Relaxed structures: P63/mmc Ta2AlC(0001) on Fm-3m Cu(110)

10 cells of Ta2AlC(0001) on 9 of Cu(110), with [14-50] along [3-3-2]; the film is strained by +3.3% and −3.7% in the plane and +0.5% along its normal. The learned potential PET-MAD placed the film on the substrate, for up to three pairs of terminations. DFT then relaxed up to 6 Å on each side of the interface, with the rest of the substrate held and the rest of the film rigid, and the same atoms of each slab alone.

The interface (20 Al, 20 C, 90 Cu and 40 Ta atoms), relaxed in r2SCAN+rVV10:
170
Lattice="7.5718 3.5694 0 -7.5718 7.1388 0 0 0 38.4" pbc="T T F"
Cu -1.258 1.783 6.758
Cu 1.266 1.783 6.758
Cu -3.782 5.352 6.758
Cu -1.258 5.352 6.758
Cu 1.265 5.352 6.758
Cu 3.789 5.352 6.758
Cu -3.782 8.921 6.758
Cu -1.258 8.921 6.758
Cu 1.265 8.921 6.758
Cu -2.52 3.568 7.893
Cu 0.004 3.568 7.893
Cu 2.528 3.568 7.893
Cu 5.052 3.568 7.893
Cu -7.568 7.137 7.893
Cu -5.044 7.137 7.893
Cu -2.52 7.137 7.893
Cu 0.004 7.137 7.893
Cu 2.528 7.137 7.893
Cu -1.257 1.785 9.191
Cu 1.267 1.785 9.191
Cu -3.781 5.354 9.191
Cu -1.257 5.354 9.191
Cu 1.267 5.354 9.191
Cu 3.791 5.354 9.191
Cu -3.781 8.924 9.191
Cu -1.257 8.924 9.191
Cu 1.267 8.924 9.191
Cu 0.001 0 10.425
Cu -2.523 3.569 10.425
Cu 0.001 3.569 10.425
Cu 2.525 3.569 10.425
Cu 5.049 3.569 10.425
Cu -5.047 7.139 10.425
Cu -2.523 7.139 10.425
Cu 0.001 7.139 10.425
Cu 2.525 7.139 10.425
Cu -1.262 1.785 11.664
Cu 1.262 1.785 11.664
Cu 3.786 1.785 11.664
Cu -3.786 5.354 11.664
Cu -1.262 5.354 11.664
Cu 1.262 5.354 11.664
Cu 3.786 5.354 11.664
Cu -1.262 8.924 11.664
Cu 1.262 8.924 11.664
Cu -0.009 0.033 12.93
Cu 0.017 3.546 12.945
Cu -2.514 3.566 12.913
Cu 5.045 3.555 12.924
Cu -2.53 7.149 12.943
Cu -0.002 7.138 12.915
Cu 2.518 7.135 12.882
Cu 2.527 3.517 13
Cu -5.045 7.177 12.956
Cu -3.789 5.329 14.146
Cu -1.229 5.345 14.148
Cu 3.776 5.344 14.094
Cu 1.24 8.942 14.091
Cu -1.258 1.805 14.216
Cu 1.278 5.341 14.186
Cu -1.295 8.931 14.192
Cu 1.274 1.772 14.323
Cu -3.788 8.913 14.331
Cu 2.501 7.157 15.317
Cu 5.02 3.628 15.414
Cu -2.378 3.683 15.414
Cu -2.558 6.997 15.443
Cu -0.148 7.108 15.392
Cu -0.041 10.674 15.441
Cu 0.06 3.623 15.473
Cu -5.019 7.067 15.494
Cu 2.521 3.536 15.707
Cu 3.916 5.584 16.422
Cu 1.136 8.776 16.453
Cu -3.741 5.227 16.691
Cu 1.135 5.545 16.671
Cu -1.715 8.869 16.67
Cu -1.042 1.875 16.761
Cu 1.332 1.438 16.971
Cu -1.24 5.31 17.23
Cu 3.485 2.103 17.767
Cu 5.098 3.933 17.832
Cu -0.208 10.25 17.849
Cu 0.569 3.481 17.879
Cu -2.888 7.121 17.903
Cu 2.456 7.225 17.883
Cu -0.169 7.414 17.915
Cu -2.487 3.395 17.973
Cu -5.331 6.548 17.961
Cu 2.764 4.558 18.061
Ta -0.001 1.055 19.875
Ta -3.783 4.673 19.918
Ta 1.438 6.002 19.929
Ta 0.791 8.874 19.943
Ta -2.231 9.554 19.893
Ta 2.246 3.139 20.012
Ta -0.794 3.907 19.981
Ta 4.498 5.322 19.974
Ta -1.495 6.727 20.03
Ta -4.479 7.505 20.05
C 1.712 1.49 21.217
C -1.3 2.213 21.162
C 4.031 3.628 21.17
C 0.971 4.351 21.218
C -2.061 5.074 21.24
C -5.069 5.8 21.221
C 3.222 6.52 21.152
C 0.24 7.219 21.235
C -0.517 10.083 21.157
C -2.76 7.942 21.259
Ta 5.759 4.112 22.436
Ta 3.491 1.993 22.489
Ta 0.43 2.681 22.462
Ta -2.592 3.394 22.45
Ta 2.724 4.832 22.457
Ta -0.293 5.541 22.49
Ta -3.326 6.259 22.493
Ta -6.367 6.978 22.454
Ta 1.981 7.683 22.459
Ta -1.038 8.425 22.47
Al -0.1 1.016 24.698
Al 2.172 3.158 24.698
Al -0.857 3.872 24.698
Al -3.886 4.585 24.698
Al 4.443 5.299 24.698
Al 1.414 6.013 24.698
Al -1.614 6.727 24.698
Al -4.643 7.441 24.698
Al 0.657 8.869 24.698
Al -2.372 9.583 24.698
Ta 3.469 1.976 26.932
Ta 0.44 2.69 26.932
Ta -2.588 3.404 26.932
Ta 5.741 4.117 26.932
Ta 2.712 4.831 26.932
Ta -0.317 5.545 26.932
Ta -3.346 6.259 26.932
Ta -6.374 6.973 26.932
Ta 1.955 7.687 26.932
Ta -1.074 8.401 26.932
C 1.717 1.502 28.199
C -1.312 2.216 28.199
C 3.988 3.643 28.199
C 0.959 4.357 28.199
C -2.069 5.071 28.199
C -5.098 5.785 28.199
C 3.231 6.499 28.199
C 0.202 7.213 28.199
C -2.827 7.927 28.199
C -0.555 10.068 28.199
Ta -0.034 1.031 29.454
Ta 2.238 3.172 29.454
Ta -0.791 3.886 29.454
Ta -3.82 4.6 29.454
Ta 4.509 5.314 29.454
Ta 1.48 6.028 29.454
Ta -1.548 6.742 29.454
Ta -4.577 7.456 29.454
Ta 0.723 8.883 29.454
Ta -2.306 9.597 29.454
Al 3.521 1.986 31.68
Al 0.492 2.699 31.68
Al -2.537 3.413 31.68
Al 5.792 4.127 31.68
Al 2.763 4.841 31.68
Al -0.265 5.555 31.68
Al -3.294 6.269 31.68
Al -6.323 6.983 31.68
Al 2.006 7.697 31.68
Al -1.023 8.41 31.68

The strained slab of P63/mmc Ta2AlC(0001) alone (20 Al, 20 C and 40 Ta atoms), relaxed in r2SCAN+rVV10:
80
Lattice="7.5718 3.5694 0 -7.5718 7.1388 0 0 0 25.6" pbc="T T F"
Ta 0.019 1.008 6.976
Ta 2.291 3.149 6.976
Ta -0.738 3.863 6.976
Ta -3.767 4.577 6.976
Ta 4.562 5.291 6.976
Ta 1.533 6.005 6.976
Ta -1.495 6.719 6.976
Ta -4.524 7.432 6.976
Ta 0.776 8.86 6.976
Ta -2.253 9.574 6.976
C 1.759 1.482 8.187
C -1.269 2.196 8.187
C 4.031 3.624 8.187
C 1.002 4.338 8.187
C -2.026 5.051 8.187
C -5.055 5.765 8.187
C 3.274 6.479 8.187
C 0.245 7.193 8.187
C -2.784 7.907 8.187
C -0.512 10.049 8.187
Ta 3.504 1.957 9.455
Ta 0.476 2.671 9.455
Ta -2.553 3.385 9.455
Ta 5.776 4.099 9.455
Ta 2.747 4.813 9.455
Ta -0.281 5.527 9.455
Ta -3.31 6.24 9.455
Ta -6.339 6.954 9.455
Ta 1.99 7.668 9.455
Ta -1.039 8.382 9.455
Al -0.075 0.995 11.691
Al 2.197 3.137 11.691
Al -0.832 3.851 11.691
Al -3.861 4.565 11.691
Al 4.468 5.279 11.691
Al 1.44 5.992 11.691
Al -1.589 6.706 11.691
Al -4.618 7.42 11.691
Al 0.682 8.848 11.691
Al -2.346 9.562 11.691
Ta 3.494 1.955 13.925
Ta 0.465 2.669 13.925
Ta -2.563 3.383 13.925
Ta 5.766 4.097 13.925
Ta 2.737 4.811 13.925
Ta -0.292 5.524 13.925
Ta -3.32 6.238 13.925
Ta -6.349 6.952 13.925
Ta 1.98 7.666 13.925
Ta -1.049 8.38 13.925
C 1.742 1.481 15.192
C -1.287 2.195 15.192
C 4.013 3.623 15.192
C 0.985 4.337 15.192
C -2.044 5.05 15.192
C -5.073 5.764 15.192
C 3.256 6.478 15.192
C 0.227 7.192 15.192
C -2.801 7.906 15.192
C -0.53 10.047 15.192
Ta -0.009 1.01 16.447
Ta 2.263 3.152 16.447
Ta -0.766 3.865 16.447
Ta -3.795 4.579 16.447
Ta 4.534 5.293 16.447
Ta 1.506 6.007 16.447
Ta -1.523 6.721 16.447
Ta -4.552 7.435 16.447
Ta 0.748 8.863 16.447
Ta -2.28 9.576 16.447
Al 3.546 1.965 18.673
Al 0.517 2.679 18.673
Al -2.512 3.392 18.673
Al 5.817 4.106 18.673
Al 2.789 4.82 18.673
Al -0.24 5.534 18.673
Al -3.269 6.248 18.673
Al -6.298 6.962 18.673
Al 2.031 7.676 18.673
Al -0.997 8.39 18.673

The interface (20 Al, 20 C, 90 Cu and 40 Ta atoms), relaxed in r2SCAN+rVV10:
170
Lattice="7.5718 3.5694 0 -7.5718 7.1388 0 0 0 38.4" pbc="T T F"
Cu -1.258 1.783 6.911
Cu 1.266 1.783 6.911
Cu -3.782 5.352 6.911
Cu -1.258 5.352 6.911
Cu 1.265 5.352 6.911
Cu 3.789 5.352 6.911
Cu -3.782 8.921 6.911
Cu -1.258 8.921 6.911
Cu 1.265 8.921 6.911
Cu -2.52 3.568 8.046
Cu 0.004 3.568 8.046
Cu 2.528 3.568 8.046
Cu 5.052 3.568 8.046
Cu -7.568 7.137 8.046
Cu -5.044 7.137 8.046
Cu -2.52 7.137 8.046
Cu 0.004 7.137 8.046
Cu 2.528 7.137 8.046
Cu -1.257 1.785 9.343
Cu 1.267 1.785 9.343
Cu -3.781 5.354 9.343
Cu -1.257 5.354 9.343
Cu 1.267 5.354 9.343
Cu 3.791 5.354 9.343
Cu -3.781 8.924 9.343
Cu -1.257 8.924 9.343
Cu 1.267 8.924 9.343
Cu 0.001 0 10.578
Cu -2.523 3.569 10.578
Cu 0.001 3.569 10.578
Cu 2.525 3.569 10.578
Cu 5.049 3.569 10.578
Cu -5.047 7.139 10.578
Cu -2.523 7.139 10.578
Cu 0.001 7.139 10.578
Cu 2.525 7.139 10.578
Cu -1.262 1.785 11.816
Cu 1.262 1.785 11.816
Cu 3.786 1.785 11.816
Cu -3.786 5.354 11.816
Cu -1.262 5.354 11.816
Cu 1.262 5.354 11.816
Cu 3.786 5.354 11.816
Cu -1.262 8.924 11.816
Cu 1.262 8.924 11.816
Cu -0.002 3.567 13.043
Cu -2.528 3.573 13.053
Cu 2.527 3.563 13.053
Cu 5.06 3.552 13.073
Cu -5.054 7.128 13.09
Cu -2.521 7.145 13.063
Cu 0.008 7.163 13.097
Cu 2.517 7.154 13.09
Cu 0.006 10.683 13.128
Cu -1.25 1.778 14.317
Cu 1.255 1.777 14.307
Cu 1.266 5.338 14.313
Cu 3.808 5.344 14.304
Cu -1.268 5.356 14.282
Cu -3.777 8.918 14.325
Cu -3.816 5.368 14.351
Cu -1.247 8.917 14.393
Cu 1.26 8.933 14.457
Cu -2.625 3.562 15.511
Cu -0.019 3.57 15.504
Cu 2.617 3.604 15.52
Cu 5.116 3.609 15.57
Cu -2.535 7.111 15.551
Cu 0.032 7.076 15.619
Cu 2.49 7.058 15.583
Cu -5.072 7.195 15.633
Cu -7.55 7.139 15.772
Cu 1.361 1.999 16.732
Cu -1.369 5.221 16.714
Cu -1.315 1.943 16.803
Cu -3.597 8.995 16.818
Cu 1.241 5.163 16.858
Cu 3.791 5.297 16.946
Cu -4.108 5.351 16.877
Cu -1.164 8.788 16.91
Cu 1.093 9.144 17.773
Cu 5.399 3.511 18.033
Cu -2.692 3.661 17.983
Cu -0.211 6.796 18.038
Cu -2.601 6.876 17.957
Cu 2.296 7.005 18.007
Cu 2.643 3.476 18.116
Cu -4.932 7.541 18.112
Cu 0.161 0.726 18.213
Cu -0.113 3.61 18.183
Al -1.286 2.138 19.745
Al 1.328 4.866 19.721
Al -1.691 5.234 19.675
Al -4.652 5.832 19.732
Al -2.824 8.425 19.704
Al 1.7 1.898 19.809
Al 0.835 7.571 19.932
Al -0.378 9.975 19.895
Al 4.139 3.975 19.96
Al 3.628 6.705 19.97
Ta -0.459 4.082 21.98
Ta -1.229 6.965 21.975
Ta -4.295 7.673 22.011
Ta 0.239 1.225 22.056
Ta 5.535 2.655 22.069
Ta 2.517 3.385 22.074
Ta -3.482 4.829 22.059
Ta 4.818 5.513 22.11
Ta 1.817 6.233 22.102
Ta 1.045 9.1 22.095
C 3.81 2.185 23.314
C 0.783 2.9 23.309
C -2.204 3.632 23.305
C 6.095 4.318 23.343
C 0.032 5.76 23.267
C -2.968 6.499 23.271
C -6.011 7.202 23.317
C 2.34 7.911 23.33
C -0.714 8.608 23.298
C 3.074 5.039 23.354
Ta -1.688 5.297 24.549
Ta 2.079 1.716 24.575
Ta -0.94 2.433 24.576
Ta 4.351 3.846 24.598
Ta 1.31 4.572 24.579
Ta -4.713 6.011 24.572
Ta 3.61 6.721 24.595
Ta 0.569 7.422 24.576
Ta -2.455 8.135 24.563
Ta -0.187 10.272 24.585
Al 0.373 1.254 26.803
Al 5.673 2.682 26.803
Al 2.645 3.396 26.803
Al -0.384 4.11 26.803
Al -3.413 4.824 26.803
Al 4.916 5.538 26.803
Al 1.887 6.252 26.803
Al -1.141 6.965 26.803
Al -4.17 7.679 26.803
Al 1.13 9.107 26.803
Ta 2.101 1.725 29.011
Ta -0.927 2.439 29.011
Ta 4.373 3.867 29.011
Ta 1.344 4.58 29.011
Ta -1.685 5.294 29.011
Ta -4.713 6.008 29.011
Ta 3.616 6.722 29.011
Ta 0.587 7.436 29.011
Ta -2.442 8.15 29.011
Ta -0.17 10.291 29.011
C 3.849 2.197 30.28
C 0.82 2.911 30.28
C -2.209 3.625 30.28
C 6.12 4.339 30.28
C 3.092 5.053 30.28
C 0.063 5.766 30.28
C -2.966 6.48 30.28
C -5.994 7.194 30.28
C 2.335 7.908 30.28
C -0.694 8.622 30.28
Ta 0.311 1.245 31.564
Ta 5.612 2.673 31.564
Ta 2.583 3.387 31.564
Ta -0.446 4.101 31.564
Ta -3.475 4.814 31.564
Ta 4.854 5.528 31.564
Ta 1.826 6.242 31.564
Ta -1.203 6.956 31.564
Ta -4.232 7.67 31.564
Ta 1.068 9.098 31.564

The strained slab of P63/mmc Ta2AlC(0001) alone (20 Al, 20 C and 40 Ta atoms), relaxed in r2SCAN+rVV10:
80
Lattice="7.5718 3.5694 0 -7.5718 7.1388 0 0 0 25.6" pbc="T T F"
Al 1.995 1.689 6.932
Al -1.034 2.404 6.931
Al 4.266 3.831 6.931
Al 1.236 4.546 6.931
Al -1.792 5.259 6.932
Al -4.82 5.973 6.931
Al 3.508 6.688 6.931
Al 0.48 7.401 6.931
Al -2.549 8.115 6.931
Al -0.277 10.256 6.931
Ta 0.253 1.226 9.169
Ta 5.554 2.653 9.169
Ta 2.525 3.367 9.169
Ta -0.504 4.081 9.17
Ta -3.533 4.795 9.169
Ta 4.796 5.509 9.169
Ta 1.768 6.223 9.169
Ta -1.261 6.937 9.169
Ta -4.29 7.65 9.17
Ta 1.01 9.078 9.169
C 3.818 2.178 10.424
C 0.789 2.892 10.424
C -2.239 3.606 10.424
C 6.09 4.319 10.424
C 3.061 5.033 10.424
C 0.032 5.747 10.424
C -2.996 6.461 10.424
C -6.025 7.175 10.424
C 2.304 7.889 10.424
C -0.725 8.603 10.424
Ta 2.07 1.701 11.694
Ta -0.959 2.415 11.694
Ta 4.341 3.842 11.694
Ta 1.312 4.556 11.694
Ta -1.716 5.27 11.694
Ta -4.745 5.984 11.694
Ta 3.584 6.698 11.694
Ta 0.555 7.412 11.694
Ta -2.474 8.126 11.694
Ta -0.202 10.267 11.694
Al 0.348 1.238 13.912
Al 5.649 2.666 13.912
Al 2.62 3.38 13.912
Al -0.409 4.094 13.912
Al -3.438 4.808 13.912
Al 4.891 5.521 13.912
Al 1.863 6.235 13.912
Al -1.166 6.949 13.912
Al -4.195 7.663 13.912
Al 1.106 9.091 13.912
Ta 2.077 1.709 16.119
Ta -0.952 2.423 16.119
Ta 4.348 3.85 16.119
Ta 1.319 4.564 16.119
Ta -1.709 5.278 16.119
Ta -4.738 5.992 16.119
Ta 3.591 6.706 16.119
Ta 0.562 7.42 16.119
Ta -2.467 8.134 16.119
Ta -0.195 10.275 16.119
C 3.824 2.181 17.388
C 0.796 2.894 17.388
C -2.233 3.608 17.388
C 6.096 4.322 17.388
C 3.067 5.036 17.388
C 0.038 5.75 17.388
C -2.99 6.464 17.388
C -6.019 7.178 17.388
C 2.31 7.892 17.388
C -0.719 8.605 17.388
Ta 0.286 1.229 18.672
Ta 5.587 2.657 18.672
Ta 2.558 3.37 18.672
Ta -0.471 4.084 18.672
Ta -3.499 4.798 18.672
Ta 4.83 5.512 18.672
Ta 1.801 6.226 18.672
Ta -1.228 6.94 18.672
Ta -4.257 7.654 18.672
Ta 1.044 9.081 18.672
